Relaxed structures from a DFT study of Si on C's site in SiC (P63mc)

They can include metastable forms and reference structures, such as a clean host or a free molecule. Learned potentials proposed many of the starting structures, and made any amorphous part.

A periodic cell (C199Si201, charge +1, net moment 1 μB), relaxed in HSE06:
400
Lattice="15.3638 0 0 -7.6819 13.3055 0 0 0 20.1123" pbc="T T T"
Si 7.682 7.987 -0.002
Si 0 10.644 -0.002
Si 7.681 13.268 1.837
C 3.161 0.004 1.885
C 6.171 0.004 1.882
C 9.192 0.004 1.882
C 12.203 0.004 1.885
C 1.568 2.689 1.878
C 4.616 2.665 1.886
C 7.682 2.667 1.884
C 10.748 2.665 1.886
C 13.796 2.688 1.878
C 0 5.321 1.885
C 3.085 5.33 1.88
C 6.148 5.325 1.885
C 9.215 5.325 1.885
C 12.279 5.329 1.88
C -1.536 7.98 1.885
C 1.535 7.98 1.885
C 4.602 7.966 1.882
C 7.682 7.988 1.888
C 10.761 7.967 1.882
C -6.118 10.6 1.885
C -3.063 10.641 1.888
C 0 10.643 1.886
C 3.062 10.641 1.888
C 6.117 10.599 1.885
Si 3.098 1.774 2.53
Si 6.154 1.776 2.515
Si 9.21 1.776 2.515
Si 12.266 1.773 2.53
Si 4.618 4.438 2.516
Si 7.682 4.437 2.515
Si 10.746 4.438 2.516
Si -1.556 4.475 2.52
Si 1.556 4.475 2.52
Si -3.07 7.097 2.518
Si 0 7.101 2.516
Si 3.069 7.097 2.518
Si 6.146 7.095 2.517
Si 9.217 7.095 2.517
Si -4.582 9.724 2.519
Si 4.581 9.724 2.519
Si -1.53 9.752 2.516
Si 1.529 9.752 2.516
Si 7.682 9.756 2.532
Si -3.014 12.419 2.517
Si 0 12.417 2.517
Si 3.014 12.418 2.517
Si 0.001 2.057 2.629
Si -5.903 12.316 2.624
Si 5.902 12.315 2.624
C 3.076 1.77 4.42
C 6.147 1.773 4.408
C 9.216 1.773 4.408
C 12.288 1.77 4.42
C -1.54 4.437 4.409
C 1.54 4.437 4.409
C 4.611 4.435 4.408
C 7.682 4.436 4.407
C 10.753 4.435 4.408
C -3.072 7.094 4.408
C 0 7.093 4.407
C 3.071 7.094 4.408
C 6.145 7.097 4.408
C 9.218 7.097 4.408
C -4.603 9.75 4.411
C 4.602 9.75 4.411
C -1.534 9.754 4.408
C 1.534 9.754 4.408
C 7.682 9.763 4.421
C -3.061 12.417 4.411
C 0 12.416 4.409
C 3.06 12.417 4.411
C 0 1.808 4.457
C -6.102 12.398 4.476
C 6.102 12.398 4.476
Si 6.153 0.001 5.036
Si 9.21 0.001 5.036
Si 4.617 2.663 5.036
Si 7.682 2.663 5.031
Si 10.746 2.663 5.036
Si 0 5.324 5.035
Si 3.08 5.324 5.035
Si 6.148 5.323 5.031
Si 9.216 5.323 5.031
Si 12.284 5.324 5.035
Si -1.536 7.982 5.032
Si 1.535 7.982 5.032
Si 4.608 7.977 5.035
Si 7.682 7.981 5.035
Si 10.756 7.977 5.035
Si -3.066 10.641 5.034
Si 0 10.643 5.032
Si 3.066 10.641 5.034
Si 7.682 13.291 5.028
Si 3.102 0.001 5.069
Si 12.262 0.001 5.069
Si 1.56 2.673 5.063
Si 13.804 2.673 5.063
Si 6.134 10.622 5.064
Si 9.229 10.622 5.064
C 3.084 0.003 6.939
C 6.148 0.001 6.92
C 9.216 0.001 6.92
C 12.279 0.003 6.939
C 1.542 2.663 6.932
C 4.612 2.662 6.919
C 7.682 2.662 6.916
C 10.751 2.662 6.919
C 13.821 2.663 6.932
C 0 5.32 6.916
C 3.074 5.321 6.917
C 6.146 5.322 6.916
C 9.218 5.322 6.916
C 12.29 5.321 6.917
C -4.609 7.981 6.918
C -1.536 7.982 6.915
C 1.536 7.982 6.915
C 4.609 7.981 6.918
C 7.682 7.981 6.919
C -3.071 10.643 6.918
C 0 10.643 6.916
C 3.071 10.643 6.918
C 6.143 10.635 6.936
C 9.221 10.635 6.936
C -7.682 13.304 6.912
Si 7.682 0.889 7.549
Si 6.148 3.55 7.548
Si 9.215 3.55 7.548
Si -1.538 6.209 7.546
Si 1.537 6.209 7.546
Si 4.61 6.208 7.548
Si 7.682 6.207 7.547
Si 10.753 6.208 7.548
Si -3.072 8.868 7.547
Si 0 8.87 7.546
Si 3.072 8.868 7.547
Si -1.535 11.531 7.547
Si 1.534 11.531 7.547
Si 1.539 0.885 7.553
Si 4.618 0.891 7.558
Si 10.746 0.891 7.558
Si 13.824 0.885 7.553
Si 0 3.55 7.553
Si 3.08 3.55 7.555
Si 12.283 3.55 7.555
Si 6.145 8.862 7.557
Si 9.218 8.862 7.557
Si -4.604 11.528 7.556
Si 4.604 11.528 7.556
Si 7.682 11.526 7.553
C 1.536 0.886 9.439
C 4.613 0.889 9.443
C 7.682 0.888 9.437
C 10.751 0.889 9.443
C 13.827 0.886 9.439
C 0 3.549 9.438
C 3.075 3.549 9.441
C 6.147 3.549 9.437
C 9.217 3.549 9.437
C 12.288 3.549 9.441
C -1.537 6.209 9.435
C 1.537 6.209 9.435
C 4.61 6.208 9.436
C 7.682 6.208 9.437
C 10.754 6.208 9.436
C -3.073 8.869 9.436
C 0 8.87 9.435
C 3.072 8.869 9.436
C 6.145 8.866 9.442
C 9.218 8.866 9.442
C -4.607 11.53 9.441
C -1.536 11.532 9.436
C 1.535 11.532 9.436
C 4.607 11.53 9.441
C 7.682 11.531 9.439
Si 0 -0.001 10.059
Si 3.075 0 10.059
Si 6.148 0 10.06
Si 9.216 0 10.06
Si 12.288 0 10.059
Si -1.538 2.662 10.058
Si 1.537 2.662 10.058
Si 4.612 2.663 10.061
Si 7.682 2.662 10.059
Si 10.751 2.663 10.061
Si -3.074 5.323 10.058
Si 0 5.324 10.057
Si 3.074 5.323 10.058
Si 6.146 5.322 10.059
Si 9.218 5.322 10.059
Si -4.608 7.981 10.059
Si -1.536 7.983 10.057
Si 1.536 7.983 10.057
Si 4.608 7.981 10.059
Si 7.682 7.98 10.062
Si -6.145 10.642 10.059
Si -3.071 10.643 10.058
Si 0 10.644 10.057
Si 3.07 10.643 10.058
Si 6.144 10.642 10.059
C 0 0 11.94
C 3.074 0 11.941
C 6.147 0 11.942
C 9.216 0 11.942
C 12.289 0 11.941
C -1.537 2.663 11.94
C 1.537 2.663 11.94
C 4.611 2.663 11.944
C 7.682 2.662 11.943
C 10.753 2.663 11.944
C -3.074 5.324 11.941
C 0 5.324 11.939
C 3.074 5.324 11.941
C 6.146 5.323 11.943
C 9.218 5.323 11.943
C -4.609 7.982 11.942
C -1.536 7.983 11.942
C 1.536 7.983 11.942
C 4.608 7.982 11.942
C 7.682 7.982 11.944
C -6.145 10.643 11.942
C -3.071 10.643 11.94
C 0 10.644 11.942
C 3.071 10.643 11.94
C 6.145 10.643 11.942
Si 0 1.775 12.564
Si 3.075 1.775 12.566
Si 6.146 1.774 12.571
Si 9.217 1.774 12.571
Si 12.289 1.775 12.566
Si -1.537 4.439 12.565
Si 1.536 4.439 12.565
Si 4.61 4.437 12.571
Si 7.682 4.436 12.571
Si 10.754 4.437 12.571
Si -3.072 7.097 12.57
Si 0 7.098 12.569
Si 3.072 7.097 12.57
Si 6.145 7.096 12.571
Si 9.219 7.096 12.571
Si -4.607 9.756 12.566
Si -1.536 9.757 12.57
Si 1.535 9.757 12.57
Si 4.606 9.756 12.566
Si 7.682 9.756 12.568
Si -6.145 12.418 12.565
Si -3.07 12.417 12.566
Si 0 12.418 12.571
Si 3.069 12.417 12.566
Si 6.144 12.418 12.565
C 0 1.777 14.454
C 3.074 1.776 14.456
C 6.146 1.774 14.462
C 9.217 1.774 14.462
C 12.289 1.776 14.456
C -1.537 4.442 14.454
C 1.536 4.442 14.454
C 4.609 4.437 14.462
C 7.682 4.436 14.462
C 10.754 4.437 14.462
C -3.072 7.098 14.461
C 0 7.099 14.461
C 3.072 7.098 14.461
C 6.145 7.097 14.462
C 9.219 7.097 14.462
C -4.605 9.756 14.455
C -1.535 9.757 14.461
C 1.535 9.757 14.461
C 4.604 9.756 14.455
C 7.682 9.757 14.457
C -6.144 12.419 14.455
C -3.068 12.416 14.454
C 0 12.418 14.461
C 3.067 12.416 14.454
C 6.144 12.419 14.455
Si 0 0.001 15.067
Si 6.147 0 15.079
Si 9.216 0 15.079
Si -1.538 2.67 15.063
Si 1.537 2.67 15.063
Si 4.61 2.663 15.078
Si 7.682 2.662 15.081
Si 10.753 2.663 15.078
Si -3.073 5.325 15.079
Si 0 5.326 15.077
Si 3.073 5.325 15.079
Si 6.146 5.323 15.082
Si 9.218 5.323 15.082
Si -4.608 7.984 15.08
Si -1.536 7.984 15.081
Si 1.536 7.984 15.081
Si 4.608 7.984 15.08
Si 7.682 7.984 15.08
Si -6.14 10.642 15.066
Si -3.07 10.644 15.078
Si 0 10.644 15.082
Si 3.07 10.644 15.078
Si 6.14 10.642 15.066
Si -4.602 13.303 15.064
Si 4.601 13.303 15.064
C -1.539 2.676 16.944
C 1.539 2.676 16.944
C -6.135 10.639 16.948
C 6.135 10.639 16.948
C -4.595 13.302 16.945
C 4.595 13.302 16.945
C 0 0.003 16.96
C 6.148 0 16.966
C 9.215 0 16.966
C 4.61 2.663 16.966
C 7.682 2.663 16.968
C 10.753 2.663 16.966
C -3.074 5.326 16.966
C 0 5.325 16.965
C 3.073 5.326 16.966
C 6.146 5.324 16.969
C 9.217 5.324 16.969
C -4.608 7.984 16.967
C -1.536 7.984 16.969
C 1.536 7.984 16.969
C 4.607 7.984 16.967
C 7.682 7.985 16.967
C -3.071 10.644 16.967
C 0 10.644 16.969
C 3.07 10.644 16.967
Si 1.566 0.904 17.537
Si 13.797 0.904 17.537
Si 7.682 11.504 17.542
Si 4.615 0.889 17.589
Si 7.682 0.889 17.593
Si 10.748 0.889 17.589
Si 0 3.551 17.58
Si 3.076 3.553 17.588
Si 6.146 3.55 17.595
Si 9.217 3.55 17.595
Si 12.287 3.553 17.588
Si -1.537 6.211 17.594
Si 1.536 6.211 17.594
Si 4.61 6.211 17.593
Si 7.682 6.211 17.596
Si 10.753 6.211 17.593
Si -3.072 8.871 17.595
Si 0 8.871 17.596
Si 3.071 8.871 17.595
Si 6.143 8.869 17.591
Si 9.22 8.869 17.591
Si -4.606 11.532 17.585
Si -1.535 11.532 17.595
Si 1.535 11.532 17.595
Si 4.606 11.532 17.585
C 1.582 0.912 19.412
C 13.782 0.912 19.412
C 7.682 11.491 19.423
C 4.616 0.889 19.485
C 7.682 0.891 19.485
C 10.747 0.889 19.485
C 0 3.548 19.481
C 3.076 3.553 19.485
C 6.146 3.551 19.489
C 9.218 3.551 19.489
C 12.287 3.553 19.485
C -1.537 6.209 19.489
C 1.536 6.209 19.489
C 4.611 6.211 19.486
C 7.682 6.213 19.49
C 10.753 6.211 19.486
C -3.072 8.871 19.489
C 0 8.87 19.49
C 3.071 8.871 19.489
C 6.143 8.871 19.487
C 9.22 8.871 19.487
C -4.607 11.533 19.484
C -1.535 11.533 19.489
C 1.535 11.533 19.489
C 4.606 11.533 19.484
Si 0 0.016 19.793
Si 3.086 -0.001 20.098
Si 6.153 0.002 20.107
Si 9.211 0.002 20.107
Si 12.277 -0.001 20.098
Si -1.54 2.668 20.085
Si 1.54 2.668 20.085
Si 4.612 2.663 20.107
Si 7.682 2.664 20.108
Si 10.751 2.663 20.107
Si -3.076 5.327 20.103
Si 0 5.325 20.104
Si 3.076 5.327 20.103
Si 6.147 5.325 20.109
Si 9.217 5.325 20.109
Si -4.607 7.982 20.106
Si -1.536 7.984 20.109
Si 1.535 7.984 20.109
Si 4.607 7.982 20.106
Si -6.138 10.645 20.099
Si -3.068 10.644 20.109
Si 3.068 10.644 20.109
Si 6.137 10.644 20.099

A periodic cell (C199Si201, charge +1, net moment 1 μB), relaxed in HSE06:
400
Lattice="15.3638 0 0 -7.6819 13.3055 0 0 0 20.1123" pbc="T T T"
Si 4.612 2.664 -0.001
Si 10.75 2.664 -0.002
Si -0.001 5.332 0
Si -1.536 7.984 0
Si 1.535 7.984 0
Si 7.681 7.979 -0.001
Si -3.066 10.64 0
Si -0.001 10.644 0
Si 3.064 10.64 0
Si 0.001 0.001 1.878
C 3.159 0.003 1.884
C 6.17 0.004 1.882
C 9.193 0.004 1.882
C 12.204 0.003 1.883
C 1.581 2.735 1.884
C 4.614 2.665 1.886
C 7.681 2.665 1.884
C 10.749 2.665 1.885
C 13.782 2.735 1.883
C 0 5.333 1.888
C 3.088 5.343 1.882
C 6.148 5.321 1.884
C 9.215 5.321 1.884
C 12.275 5.342 1.882
C -1.537 7.984 1.886
C 1.536 7.984 1.886
C 4.599 7.96 1.882
C 7.681 7.977 1.886
C 10.764 7.96 1.882
C -3.064 10.639 1.888
C 0 10.644 1.886
C 3.063 10.639 1.888
C 6.104 10.569 1.883
C 9.259 10.569 1.884
Si 3.085 1.782 2.525
Si 6.151 1.776 2.515
Si 9.212 1.777 2.515
Si 12.278 1.782 2.525
Si 4.614 4.44 2.515
Si 7.681 4.436 2.514
Si 10.749 4.44 2.515
Si -1.564 4.485 2.517
Si 1.563 4.486 2.517
Si -3.072 7.097 2.517
Si -0.001 7.105 2.517
Si 3.071 7.097 2.517
Si 6.144 7.09 2.515
Si 9.219 7.09 2.515
Si -4.58 9.709 2.517
Si 4.579 9.709 2.517
Si 7.682 9.743 2.525
Si -1.53 9.754 2.517
Si 1.529 9.754 2.517
Si -3.016 12.418 2.517
Si 0 12.418 2.517
Si 3.015 12.418 2.517
Si 0 2.048 2.578
Si -5.909 12.282 2.58
Si 5.908 12.282 2.576
C 0 1.811 4.447
C 3.072 1.774 4.415
C 6.146 1.774 4.407
C 9.217 1.774 4.407
C 12.292 1.774 4.414
C -1.541 4.446 4.409
C 1.54 4.446 4.409
C 4.609 4.437 4.407
C 7.681 4.436 4.406
C 10.754 4.437 4.407
C -3.072 7.097 4.409
C 0 7.099 4.408
C 3.072 7.097 4.409
C 6.145 7.096 4.407
C 9.219 7.096 4.407
C -4.603 9.749 4.409
C 4.602 9.749 4.409
C -1.534 9.756 4.408
C 1.534 9.756 4.408
C 7.682 9.759 4.415
C -6.114 12.401 4.449
C -3.062 12.418 4.409
C 0 12.418 4.409
C 3.062 12.418 4.409
C 6.115 12.401 4.445
Si 0 0.001 5.013
Si 6.151 0.002 5.035
Si 9.212 0.002 5.035
Si 12.269 0.004 5.05
Si 4.613 2.664 5.032
Si 7.681 2.663 5.03
Si 10.75 2.664 5.032
Si 0 5.329 5.032
Si 3.077 5.327 5.035
Si 6.146 5.322 5.03
Si 9.217 5.322 5.03
Si 12.286 5.327 5.035
Si -1.536 7.984 5.032
Si 1.536 7.984 5.032
Si 4.607 7.978 5.035
Si 7.682 7.979 5.032
Si 10.756 7.978 5.035
Si -3.068 10.642 5.032
Si 0 10.644 5.032
Si 3.067 10.642 5.032
Si 6.137 10.624 5.05
Si 3.095 0.003 5.051
Si 1.55 2.679 5.051
Si 13.814 2.679 5.05
Si 9.227 10.624 5.051
C 0 0 6.903
C 3.079 0.002 6.928
C 6.147 0.001 6.918
C 9.217 0.001 6.918
C 12.285 0.002 6.926
C 1.541 2.666 6.927
C 4.61 2.662 6.917
C 7.682 2.662 6.915
C 10.753 2.662 6.917
C 13.822 2.666 6.927
C -3.075 5.323 6.918
C 0 5.324 6.916
C 3.074 5.323 6.918
C 6.145 5.322 6.915
C 9.218 5.322 6.915
C -4.61 7.982 6.918
C -1.537 7.984 6.916
C 1.536 7.984 6.916
C 4.609 7.982 6.918
C 7.682 7.982 6.917
C -3.072 10.644 6.916
C 0 10.645 6.916
C 3.072 10.644 6.916
C 6.144 10.639 6.927
C 9.22 10.638 6.927
Si 1.537 0.888 7.545
Si 7.682 0.889 7.547
Si 13.826 0.888 7.544
Si 6.147 3.549 7.545
Si 9.216 3.549 7.545
Si 0 3.552 7.549
Si -1.538 6.211 7.546
Si 1.537 6.211 7.546
Si 4.61 6.209 7.547
Si 7.681 6.208 7.545
Si 10.753 6.209 7.547
Si -3.073 8.87 7.546
Si 0 8.871 7.545
Si 3.072 8.87 7.546
Si -4.606 11.53 7.55
Si -1.536 11.532 7.546
Si 1.535 11.532 7.546
Si 4.606 11.53 7.549
Si 7.682 11.531 7.544
Si 4.614 0.891 7.551
Si 10.749 0.89 7.551
Si 3.078 3.552 7.551
Si 12.285 3.552 7.551
Si 6.145 8.865 7.551
Si 9.218 8.865 7.551
C 1.535 0.887 9.435
C 4.61 0.889 9.44
C 7.681 0.888 9.437
C 10.753 0.889 9.439
C 13.828 0.887 9.435
C 0 3.55 9.438
C 3.074 3.549 9.44
C 6.146 3.549 9.436
C 9.217 3.549 9.436
C 12.289 3.549 9.439
C -1.537 6.21 9.436
C 1.536 6.21 9.436
C 4.609 6.209 9.437
C 7.681 6.209 9.436
C 10.754 6.209 9.437
C -3.073 8.87 9.436
C 0 8.871 9.435
C 3.072 8.87 9.436
C 6.145 8.869 9.439
C 9.218 8.869 9.44
C -4.609 11.531 9.438
C -1.537 11.532 9.436
C 1.536 11.532 9.436
C 4.608 11.531 9.438
C 7.681 11.533 9.435
Si 0 0 10.055
Si 3.073 0.001 10.056
Si 6.146 0 10.057
Si 9.217 0 10.057
Si 12.29 0 10.056
Si -1.537 2.662 10.056
Si 1.536 2.662 10.056
Si 4.611 2.663 10.059
Si 7.681 2.662 10.057
Si 10.752 2.663 10.058
Si -3.074 5.324 10.057
Si 0 5.324 10.056
Si 3.073 5.324 10.057
Si 6.145 5.322 10.057
Si 9.217 5.322 10.057
Si -4.609 7.982 10.057
Si -1.537 7.984 10.056
Si 1.536 7.984 10.056
Si 4.608 7.983 10.057
Si 7.681 7.981 10.058
Si -6.146 10.644 10.056
Si -3.072 10.644 10.056
Si 0 10.644 10.056
Si 3.071 10.644 10.056
Si 6.145 10.644 10.056
C -0.001 0 11.942
C 3.073 0 11.942
C 6.146 0 11.942
C 9.217 0 11.942
C 12.29 0 11.941
C -1.537 2.662 11.942
C 1.536 2.662 11.942
C 4.61 2.662 11.943
C 7.681 2.662 11.942
C 10.753 2.662 11.943
C -3.074 5.323 11.942
C -0.001 5.324 11.941
C 3.073 5.323 11.942
C 6.145 5.322 11.942
C 9.218 5.322 11.942
C -4.609 7.983 11.942
C -1.537 7.984 11.942
C 1.536 7.984 11.942
C 4.608 7.983 11.942
C 7.681 7.982 11.943
C -6.146 10.644 11.942
C -3.072 10.644 11.941
C -0.001 10.645 11.942
C 3.071 10.644 11.941
C 6.145 10.644 11.942
Si -0.001 1.775 12.566
Si 3.074 1.775 12.566
Si 6.146 1.774 12.569
Si 9.217 1.774 12.569
Si 12.289 1.775 12.566
Si -1.537 4.438 12.566
Si 1.536 4.438 12.566
Si 4.609 4.436 12.569
Si 7.681 4.436 12.57
Si 10.754 4.436 12.569
Si -3.073 7.097 12.569
Si -0.001 7.098 12.569
Si 3.071 7.097 12.569
Si 6.145 7.096 12.569
Si 9.218 7.096 12.569
Si -4.608 9.757 12.566
Si -1.536 9.757 12.569
Si 1.535 9.757 12.569
Si 4.607 9.756 12.566
Si 7.681 9.756 12.566
Si -6.146 12.419 12.566
Si -3.071 12.418 12.566
Si -0.001 12.418 12.569
Si 3.07 12.418 12.566
Si 6.144 12.419 12.565
C -0.001 1.775 14.461
C 3.073 1.775 14.459
C 6.145 1.774 14.461
C 9.217 1.774 14.461
C 12.289 1.775 14.459
C -1.537 4.439 14.458
C 1.536 4.439 14.458
C 4.608 4.436 14.461
C 7.681 4.436 14.461
C 10.754 4.436 14.461
C -3.072 7.097 14.461
C -0.001 7.098 14.461
C 3.071 7.097 14.461
C 6.144 7.096 14.461
C 9.218 7.096 14.461
C -4.607 9.756 14.458
C -1.536 9.757 14.461
C 1.535 9.757 14.461
C 4.605 9.756 14.458
C 7.681 9.757 14.459
C -6.146 12.418 14.461
C -3.071 12.417 14.458
C -0.001 12.418 14.461
C 3.069 12.417 14.458
C 6.144 12.418 14.461
Si -0.001 0 15.07
Si 3.078 -0.001 15.069
Si 6.147 0 15.079
Si 9.216 0 15.079
Si 12.284 -0.001 15.068
Si -1.539 2.668 15.068
Si 1.538 2.667 15.069
Si 4.611 2.663 15.079
Si 7.681 2.662 15.081
Si 10.752 2.663 15.079
Si -3.074 5.324 15.079
Si -0.001 5.325 15.079
Si 3.073 5.324 15.079
Si 6.145 5.322 15.081
Si 9.217 5.322 15.081
Si -4.609 7.982 15.079
Si -1.537 7.984 15.082
Si 1.535 7.984 15.082
Si 4.607 7.982 15.079
Si 7.681 7.981 15.079
Si -6.142 10.64 15.068
Si -3.071 10.643 15.079
Si -0.001 10.644 15.082
Si 3.07 10.643 15.079
Si 6.141 10.64 15.068
C -0.001 0 16.979
C 6.147 -0.001 16.966
C 9.215 -0.001 16.966
C -1.54 2.673 16.957
C 1.538 2.672 16.957
C 4.61 2.662 16.966
C 7.681 2.662 16.967
C 10.753 2.662 16.966
C -3.074 5.325 16.966
C -0.001 5.325 16.967
C 3.072 5.325 16.966
C 6.145 5.322 16.967
C 9.217 5.322 16.967
C -4.608 7.982 16.966
C -1.536 7.984 16.969
C 1.535 7.984 16.969
C 4.606 7.982 16.966
C 7.681 7.982 16.966
C -6.138 10.637 16.957
C -3.072 10.644 16.967
C -0.001 10.644 16.969
C 3.07 10.644 16.967
C 6.136 10.637 16.957
C -4.599 13.302 16.957
C 4.597 13.302 16.956
Si 1.565 0.905 17.546
Si 13.796 0.905 17.545
Si 7.681 11.497 17.546
Si 4.618 0.89 17.593
Si 7.681 0.889 17.594
Si 10.744 0.89 17.592
Si 6.147 3.55 17.596
Si 9.216 3.55 17.595
Si -0.001 3.555 17.59
Si 3.079 3.555 17.593
Si 12.283 3.555 17.592
Si -1.538 6.211 17.596
Si 1.536 6.211 17.596
Si 4.61 6.209 17.593
Si 7.681 6.207 17.595
Si 10.753 6.209 17.593
Si -3.072 8.869 17.596
Si -0.001 8.871 17.598
Si 3.071 8.869 17.596
Si 6.143 8.861 17.592
Si 9.22 8.861 17.593
Si -4.604 11.529 17.59
Si -1.535 11.531 17.596
Si 1.534 11.531 17.596
Si 4.603 11.529 17.59
C 1.571 0.908 19.456
C 4.615 0.889 19.485
C 7.681 0.89 19.484
C 10.746 0.889 19.484
C 13.789 0.909 19.454
C 6.146 3.549 19.488
C 9.217 3.549 19.488
C -0.001 3.552 19.487
C 3.077 3.554 19.485
C 12.285 3.554 19.485
C -1.538 6.211 19.489
C 1.537 6.211 19.489
C 4.611 6.208 19.484
C 7.681 6.208 19.488
C 10.752 6.208 19.484
C -3.073 8.869 19.489
C -0.001 8.871 19.49
C 3.072 8.869 19.489
C 6.143 8.863 19.485
C 9.22 8.863 19.485
C -4.607 11.53 19.487
C -1.536 11.532 19.489
C 1.534 11.532 19.489
C 4.605 11.53 19.487
C 7.681 11.489 19.455
Si 15.361 0 19.732
Si 6.153 0.001 20.109
Si 9.209 0.001 20.109
Si -1.543 2.688 20.108
Si 1.541 2.688 20.109
Si 7.681 2.663 20.11
Si -3.078 5.329 20.109
Si 3.077 5.329 20.109
Si 6.146 5.322 20.11
Si 9.216 5.322 20.11
Si -4.606 7.976 20.109
Si 4.605 7.976 20.109
Si -6.127 10.627 20.109
Si 6.125 10.626 20.108
Si -4.585 13.298 20.109
Si 4.582 13.298 20.108
